Relaxed structures from a DFT study of these cases:
- Os (P63/mmc)
- pseudomorphic Os on Al(100)

They can include metastable forms and reference structures, such as a clean host or a free molecule. Learned potentials proposed many of the starting structures, and made any amorphous part.

Whole layers (Al9Os, net moment 1 μB), relaxed in r2SCAN+rVV10 with the first 2 atoms held:
10
Lattice="2.821 0 0 0 2.821 0 0 0 38" pbc="T T F"
Al 0 0 2
Al 1.411 1.411 3.995
Al 0 0 5.995
Al 1.411 1.411 7.983
Al 0 0 9.985
Al 1.411 1.411 11.98
Al 0 0 13.962
Al 1.411 1.411 15.996
Al 0 0 18.099
Os 1.411 1.411 19.703

Whole layers (Al9Os), relaxed in PBEsol with the first 2 atoms held:
10
Lattice="2.8386 0 0 0 2.8386 0 0 0 38.2364" pbc="T T F"
Al 0 0 2.012
Al 1.419 1.419 4.02
Al 0 0 6.026
Al 1.419 1.419 8.022
Al 0 0 10.031
Al 1.419 1.419 12.03
Al 0 0 14.018
Al 1.419 1.419 16.066
Al 0 0 18.183
Os 1.419 1.419 19.735

Whole layers (Al9Os), relaxed in rev-vdW-DF2 with the first 2 atoms held:
10
Lattice="2.8594 0 0 0 2.8594 0 0 0 38.5172" pbc="T T F"
Al 0 0 2.027
Al 1.43 1.43 4.049
Al 0 0 6.069
Al 1.43 1.43 8.079
Al 0 0 10.102
Al 1.43 1.43 12.111
Al 0 0 14.11
Al 1.43 1.43 16.178
Al 0 0 18.311
Os 1.43 1.43 19.862

Whole layers (Al9Os), relaxed in RPBE with the first 2 atoms held:
10
Lattice="2.8748 0 0 0 2.8748 0 0 0 38.725" pbc="T T F"
Al 0 0 2.038
Al 1.437 1.437 4.071
Al 0 0 6.103
Al 1.437 1.437 8.124
Al 0 0 10.158
Al 1.437 1.437 12.181
Al 0 0 14.193
Al 1.437 1.437 16.267
Al 0 0 18.414
Os 1.437 1.437 19.982

Whole layers (Al9Os2, net moment 0.9 μB), relaxed in r2SCAN+rVV10 with the first 2 atoms held:
11
Lattice="2.821 0 0 0 2.821 0 0 0 38" pbc="T T F"
Al 0 0 2
Al 1.411 1.411 3.995
Al 0 0 5.998
Al 1.411 1.411 7.983
Al 0 0 9.989
Al 1.411 1.411 11.983
Al 0 0 13.959
Al 1.411 1.411 15.983
Al 0 0 18.076
Os 1.411 1.411 19.848
Os 0 0 21.483

Whole layers (Al9Os2), relaxed in PBEsol with the first 2 atoms held:
11
Lattice="2.8386 0 0 0 2.8386 0 0 0 38.2364" pbc="T T F"
Al 0 0 2.012
Al 1.419 1.419 4.02
Al 0 0 6.029
Al 1.419 1.419 8.021
Al 0 0 10.031
Al 1.419 1.419 12.028
Al 0 0 14.007
Al 1.419 1.419 16.039
Al 0 0 18.131
Os 1.419 1.419 19.911
Os 0 0 21.518

Whole layers (Al9Os2), relaxed in rev-vdW-DF2 with the first 2 atoms held:
11
Lattice="2.8594 0 0 0 2.8594 0 0 0 38.5172" pbc="T T F"
Al 0 0 2.027
Al 1.43 1.43 4.049
Al 0 0 6.072
Al 1.43 1.43 8.076
Al 0 0 10.099
Al 1.43 1.43 12.106
Al 0 0 14.095
Al 1.43 1.43 16.144
Al 0 0 18.248
Os 1.43 1.43 20.03
Os 0 0 21.65

Whole layers (Al9Os2, net moment 0.7 μB), relaxed in RPBE with the first 2 atoms held:
11
Lattice="2.8748 0 0 0 2.8748 0 0 0 38.725" pbc="T T F"
Al 0 0 2.038
Al 1.437 1.437 4.071
Al 0 0 6.106
Al 1.437 1.437 8.123
Al 0 0 10.158
Al 1.437 1.437 12.179
Al 0 0 14.182
Al 1.437 1.437 16.239
Al 0 0 18.358
Os 1.437 1.437 20.162
Os 0 0 21.788

Whole layers (Al9Os3, net moment 0.7 μB), relaxed in r2SCAN+rVV10 with the first 2 atoms held:
12
Lattice="2.821 0 0 0 2.821 0 0 0 38" pbc="T T F"
Al 0 0 2
Al 1.411 1.411 3.995
Al 0 0 5.992
Al 1.411 1.411 7.978
Al 0 0 9.978
Al 1.411 1.411 11.966
Al 0 0 13.947
Al 1.411 1.411 15.968
Al 0 0 18.064
Os 1.411 1.411 19.731
Os 0 0 21.57
Os 1.41 1.41 23.254

Whole layers (Al9Os3), relaxed in PBEsol with the first 2 atoms held:
12
Lattice="2.8386 0 0 0 2.8386 0 0 0 38.2364" pbc="T T F"
Al 0 0 2.012
Al 1.419 1.419 4.02
Al 0 0 6.027
Al 1.419 1.419 8.026
Al 0 0 10.037
Al 1.419 1.419 12.036
Al 0 0 14.028
Al 1.419 1.419 16.071
Al 0 0 18.183
Os 1.419 1.419 19.837
Os 0 0 21.665
Os 1.419 1.419 23.334

Whole layers (Al9Os3), relaxed in rev-vdW-DF2 with the first 2 atoms held:
12
Lattice="2.8594 0 0 0 2.8594 0 0 0 38.5172" pbc="T T F"
Al 0 0 2.027
Al 1.43 1.43 4.049
Al 0 0 6.067
Al 1.43 1.43 8.078
Al 0 0 10.101
Al 1.43 1.43 12.108
Al 0 0 14.11
Al 1.43 1.43 16.169
Al 0 0 18.294
Os 1.43 1.43 19.944
Os 0 0 21.787
Os 1.43 1.43 23.466

Whole layers (Al9Os3), relaxed in RPBE with the first 2 atoms held:
12
Lattice="2.8748 0 0 0 2.8748 0 0 0 38.725" pbc="T T F"
Al 0 0 2.038
Al 1.437 1.437 4.071
Al 0 0 6.102
Al 1.437 1.437 8.125
Al 0 0 10.159
Al 1.437 1.437 12.18
Al 0 0 14.194
Al 1.437 1.437 16.262
Al 0 0 18.402
Os 1.437 1.437 20.073
Os 0 0 21.93
Os 1.437 1.437 23.617

Whole layers (Al9Os), relaxed in r2SCAN+rVV10 with the first 2 atoms held:
10
Lattice="2.821 0 0 0 2.821 0 0 0 38" pbc="T T F"
Al 0 0 2
Al 1.411 1.411 3.995
Al 0 0 5.984
Al 1.411 1.411 7.973
Al 0 0 9.958
Al 1.411 1.411 11.937
Al 0 0 13.934
Al 1.411 1.411 16.008
Os 0 0 17.609
Al 1.411 1.411 19.138

Whole layers (Al9Os), relaxed in PBEsol with the first 2 atoms held:
10
Lattice="2.8386 0 0 0 2.8386 0 0 0 38.2364" pbc="T T F"
Al 0 0 2.012
Al 1.419 1.419 4.02
Al 0 0 6.017
Al 1.419 1.419 8.017
Al 0 0 10.012
Al 1.419 1.419 11.999
Al 0 0 14.009
Al 1.419 1.419 16.094
Os 0 0 17.686
Al 1.419 1.419 19.21

Whole layers (Al9Os), relaxed in rev-vdW-DF2 with the first 2 atoms held:
10
Lattice="2.8594 0 0 0 2.8594 0 0 0 38.5172" pbc="T T F"
Al 0 0 2.027
Al 1.43 1.43 4.049
Al 0 0 6.059
Al 1.43 1.43 8.073
Al 0 0 10.079
Al 1.43 1.43 12.078
Al 0 0 14.105
Al 1.43 1.43 16.201
Os 0 0 17.794
Al 1.43 1.43 19.316

Whole layers (Al9Os), relaxed in RPBE with the first 2 atoms held:
10
Lattice="2.8748 0 0 0 2.8748 0 0 0 38.725" pbc="T T F"
Al 0 0 2.038
Al 1.437 1.437 4.071
Al 0 0 6.094
Al 1.437 1.437 8.12
Al 0 0 10.139
Al 1.437 1.437 12.15
Al 0 0 14.187
Al 1.437 1.437 16.301
Os 0 0 17.912
Al 1.437 1.437 19.445
